Relaxed surfaces of Y3TaO7 (C2221)

Miller indices refer to the conventional cell with roughly a = 10.5 Å, b = 7.4 Å, c = 7.5 Å. A slab's termination, or an adsorbate's site, needn't be the most stable one. Unless it was free, the lattice is the bulk crystal's, which may come from another functional.

A (101) slab (42 O, 6 Ta and 18 Y atoms), relaxed in r2SCAN:
66
Lattice="7.5052 0 0 0 12.8569 0 0 0 23.5844" pbc="T T F"
O 7.452 12.181 6.35
O 1.502 2.056 6.571
O 5.924 2.089 6.655
O 5.184 8.62 6.751
O 3.077 5.933 6.944
O 3.68 11.863 6.997
O 2.231 8.658 7.088
Ta 7.493 1.056 7.218
O 0.112 5.41 7.174
Y 1.691 10.95 7.414
Y 5.669 10.961 7.377
Y 1.807 4.094 7.537
Ta 3.742 7.581 7.475
Y 4.008 1.111 7.633
Y 7.178 7.588 7.615
Y 5.868 4.219 7.812
O 7.375 9.804 8.201
O 3.822 3.325 8.298
O 5.35 6.462 8.253
O 5.972 0.14 8.395
O 1.287 0.13 8.46
O 0.01 2.684 8.643
O 3.527 7.927 9.416
O 5.006 10.574 9.537
O 2.138 10.566 9.594
O 0.008 7.488 9.818
O 3.734 0.973 9.851
O 1.59 4.407 9.869
O 6.173 4.505 10.043
Ta 0.032 3.222 10.542
Y 3.532 3.221 10.541
Y 5.483 6.615 10.523
Y 0.188 9.65 10.542
Ta 3.647 9.651 10.543
Y 1.895 12.769 10.458
Y 1.895 6.532 10.625
Y 5.483 12.686 10.56
O 6.172 1.94 11.04
O 1.59 2.037 11.215
O 3.735 5.47 11.232
O 0.007 11.812 11.265
O 2.138 8.735 11.49
O 5.008 8.729 11.545
O 3.526 11.375 11.669
O 0.011 3.761 12.439
O 1.289 6.312 12.624
O 5.972 6.305 12.688
O 3.822 3.118 12.785
O 5.35 12.839 12.829
O 7.376 9.497 12.884
Y 5.867 2.224 13.271
Y 4.007 5.333 13.449
Y 1.807 2.349 13.547
Y 7.177 11.713 13.468
Ta 3.742 11.721 13.611
Y 5.669 8.34 13.706
Y 1.692 8.35 13.67
O 0.112 1.034 13.908
Ta 7.493 5.388 13.865
O 2.233 10.642 13.997
O 3.079 0.511 14.144
O 3.681 7.439 14.086
O 5.185 10.683 14.334
O 5.924 4.355 14.427
O 1.501 4.387 14.513
O 7.452 7.119 14.734

A (101) slab with H added as an adsorbate (1 H, 42 O, 6 Ta and 18 Y atoms, net moment 1 μB), relaxed in r2SCAN with the first 22 atoms held:
67
Lattice="7.5052 0 0 0 12.8569 0 0 0 23.5844" pbc="T T F"
O 7.452 12.181 6.35
O 1.502 2.056 6.571
O 5.924 2.089 6.655
O 5.184 8.62 6.751
O 3.077 5.933 6.944
O 3.68 11.863 6.997
O 2.231 8.658 7.088
Ta 7.493 1.056 7.218
O 0.112 5.41 7.174
Y 1.691 10.95 7.414
Y 5.669 10.961 7.377
Y 1.807 4.094 7.537
Ta 3.742 7.581 7.475
Y 4.008 1.111 7.633
Y 7.178 7.588 7.615
Y 5.868 4.219 7.812
O 7.375 9.804 8.201
O 3.822 3.325 8.298
O 5.35 6.462 8.253
O 5.972 0.14 8.395
O 1.287 0.13 8.46
O 0.01 2.684 8.643
O 3.503 7.816 9.429
O 2.095 10.617 9.617
O 5.173 10.644 9.644
O 3.737 1.019 9.845
O 7.503 7.476 9.792
O 1.586 4.397 9.87
O 6.154 4.483 10.048
Ta 0.03 3.236 10.527
Y 3.548 3.244 10.504
Y 5.456 6.623 10.493
Y 0.091 9.667 10.483
Ta 3.658 9.652 10.472
Y 1.907 12.764 10.451
Y 1.888 6.569 10.599
Y 5.482 12.708 10.578
O 6.161 1.973 11.071
O 1.582 2.045 11.244
O 3.715 5.455 11.252
O 0.021 11.861 11.337
O 2.082 8.713 11.44
O 5.14 8.661 11.423
O 3.557 11.541 11.616
O 0.015 3.729 12.468
O 1.267 6.315 12.617
O 5.965 6.278 12.688
O 3.827 3.149 12.795
O 5.421 0.069 12.934
O 7.366 9.522 12.898
Y 5.802 2.318 13.26
Y 1.844 2.474 13.464
Y 3.982 5.379 13.45
Y 7.18 11.598 13.463
Ta 3.709 11.774 13.523
Y 1.693 8.382 13.59
Y 5.624 8.359 13.594
Ta 7.481 5.434 13.86
O 2.984 0.57 14.031
O 2.167 10.742 13.954
O 3.66 7.466 14.061
O 5.13 10.666 14.229
O 0.073 1.129 14.321
O 5.917 4.361 14.442
O 1.529 4.421 14.499
O 7.437 7.142 14.719
H 0.261 1.122 15.266

A (101) slab with H added as an adsorbate (1 H, 42 O, 6 Ta and 18 Y atoms, net moment 1 μB), relaxed in r2SCAN with the first 22 atoms held:
67
Lattice="7.5052 0 0 0 12.8569 0 0 0 23.5844" pbc="T T F"
O 7.452 12.181 6.35
O 1.502 2.056 6.571
O 5.924 2.089 6.655
O 5.184 8.62 6.751
O 3.077 5.933 6.944
O 3.68 11.863 6.997
O 2.231 8.658 7.088
Ta 7.493 1.056 7.218
O 0.112 5.41 7.174
Y 1.691 10.95 7.414
Y 5.669 10.961 7.377
Y 1.807 4.094 7.537
Ta 3.742 7.581 7.475
Y 4.008 1.111 7.633
Y 7.178 7.588 7.615
Y 5.868 4.219 7.812
O 7.375 9.804 8.201
O 3.822 3.325 8.298
O 5.35 6.462 8.253
O 5.972 0.14 8.395
O 1.287 0.13 8.46
O 0.01 2.684 8.643
O 3.51 7.838 9.418
O 2.108 10.614 9.61
O 5.191 10.602 9.667
O 3.741 1.02 9.846
O 7.487 7.472 9.8
O 1.572 4.421 9.861
O 6.132 4.463 10.047
Ta 0.043 3.233 10.535
Y 3.559 3.233 10.53
Y 1.903 6.608 10.501
Y 5.463 6.589 10.499
Y 0.071 9.691 10.492
Ta 3.653 9.672 10.517
Y 1.896 12.775 10.453
Y 5.482 12.69 10.559
O 6.211 1.935 11.055
O 1.608 2.08 11.249
O 3.682 5.484 11.206
O 0.022 11.854 11.297
O 2.065 8.717 11.427
O 5.115 8.595 11.455
O 3.528 11.535 11.612
O 7.476 3.794 12.463
O 1.416 6.31 12.599
O 3.866 3.186 12.818
O 5.955 6.144 12.777
O 5.386 0.01 12.854
O 7.347 9.532 12.887
Y 5.869 2.18 13.25
Y 3.614 5.417 13.375
Y 1.831 2.34 13.538
Y 7.217 11.722 13.466
Ta 3.741 11.767 13.54
Y 5.623 8.357 13.602
Y 1.711 8.526 13.582
Ta 0.093 5.497 13.744
O 2.147 10.774 13.94
O 0.132 1.065 13.957
O 3.132 0.57 14.134
O 3.636 7.503 14.067
O 5.124 10.661 14.267
O 1.634 4.46 14.44
O 6.141 4.223 14.729
O 0.012 7.158 14.664
H 6.259 4.094 15.675

A (101) slab with H added as an adsorbate (1 H, 42 O, 6 Ta and 18 Y atoms, net moment 1 μB), relaxed in r2SCAN with the first 22 atoms held:
67
Lattice="7.5052 0 0 0 12.8569 0 0 0 23.5844" pbc="T T F"
O 7.452 12.181 6.35
O 1.502 2.056 6.571
O 5.924 2.089 6.655
O 5.184 8.62 6.751
O 3.077 5.933 6.944
O 3.68 11.863 6.997
O 2.231 8.658 7.088
Ta 7.493 1.056 7.218
O 0.112 5.41 7.174
Y 1.691 10.95 7.414
Y 5.669 10.961 7.377
Y 1.807 4.094 7.537
Ta 3.742 7.581 7.475
Y 4.008 1.111 7.633
Y 7.178 7.588 7.615
Y 5.868 4.219 7.812
O 7.375 9.804 8.201
O 3.822 3.325 8.298
O 5.35 6.462 8.253
O 5.972 0.14 8.395
O 1.287 0.13 8.46
O 0.01 2.684 8.643
O 3.495 7.807 9.43
O 2.08 10.593 9.621
O 5.145 10.635 9.636
O 3.728 1.01 9.842
O 0.003 7.465 9.803
O 1.597 4.396 9.874
O 6.196 4.518 10.05
Y 5.438 6.646 10.438
Y 1.891 12.752 10.449
Ta 0.039 3.234 10.53
Y 3.54 3.21 10.534
Y 0.086 9.668 10.513
Ta 3.644 9.657 10.488
Y 1.886 6.549 10.622
Y 5.474 12.703 10.565
O 6.149 1.998 11.068
O 1.575 2.032 11.231
O 3.739 5.459 11.229
O 0.003 11.86 11.302
O 5.15 8.665 11.422
O 2.082 8.673 11.458
O 3.517 11.512 11.614
O 0.066 3.78 12.488
O 5.989 6.293 12.628
O 1.424 6.186 12.719
O 3.796 3.149 12.817
O 5.357 0.038 12.867
O 7.394 9.544 12.9
Y 5.858 2.246 13.28
Y 3.89 5.377 13.398
Y 1.804 2.277 13.495
Ta 3.731 11.735 13.531
Y 7.181 11.746 13.469
Y 1.712 8.416 13.609
Y 5.62 8.46 13.595
Ta 7.329 5.502 13.737
O 0.086 1.074 13.98
O 2.245 10.648 13.986
O 3.028 0.505 14.1
O 3.694 7.465 14.063
O 5.175 10.675 14.255
O 5.914 4.402 14.455
O 1.551 4.344 14.694
O 7.403 7.156 14.677
H 1.528 4.336 15.656

A (101) slab (42 O, 6 Ta and 18 Y atoms), relaxed in r2SCAN with the first 22 atoms held:
66
Lattice="7.5052 0 0 0 12.8569 0 0 0 23.5844" pbc="T T F"
O 7.452 12.181 6.35
O 1.502 2.056 6.571
O 5.924 2.089 6.655
O 5.184 8.62 6.751
O 3.077 5.933 6.944
O 3.68 11.863 6.997
O 2.231 8.658 7.088
Ta 7.493 1.056 7.218
O 0.112 5.41 7.174
Y 1.691 10.95 7.414
Y 5.669 10.961 7.377
Y 1.807 4.094 7.537
Ta 3.742 7.581 7.475
Y 4.008 1.111 7.633
Y 7.178 7.588 7.615
Y 5.868 4.219 7.812
O 7.375 9.804 8.201
O 3.822 3.325 8.298
O 5.35 6.462 8.253
O 5.972 0.14 8.395
O 1.287 0.13 8.46
O 0.01 2.684 8.643
O 3.516 7.928 9.414
O 2.146 10.572 9.589
O 5.026 10.565 9.553
O 7.501 7.494 9.824
O 3.739 0.977 9.853
O 1.585 4.414 9.863
O 6.157 4.487 10.04
Ta 0.04 3.221 10.54
Y 3.552 3.227 10.54
Y 5.482 6.592 10.536
Y 0.178 9.664 10.532
Ta 3.649 9.652 10.545
Y 1.901 12.768 10.457
Y 1.885 6.554 10.604
Y 5.489 12.695 10.567
O 6.182 1.944 11.052
O 1.599 2.038 11.217
O 3.711 5.481 11.213
O 0.012 11.818 11.264
O 2.12 8.756 11.482
O 4.981 8.693 11.555
O 3.538 11.378 11.667
O 0.03 3.79 12.425
O 1.475 6.313 12.667
O 6.07 6.272 12.672
O 3.832 3.145 12.789
O 5.346 12.849 12.833
O 7.357 9.497 12.875
Y 5.879 2.267 13.29
Y 3.56 5.383 13.43
Y 1.831 2.32 13.549
Y 7.176 11.717 13.47
Ta 3.752 11.73 13.612
Y 5.681 8.291 13.702
Y 1.69 8.405 13.667
O 0.116 1.037 13.9
Ta 7.47 5.379 13.857
O 2.202 10.688 13.982
O 3.674 7.476 14.111
O 3.101 0.523 14.165
O 5.176 10.683 14.338
O 1.638 4.413 14.425
O 6.103 4.283 14.545
O 7.476 7.124 14.714
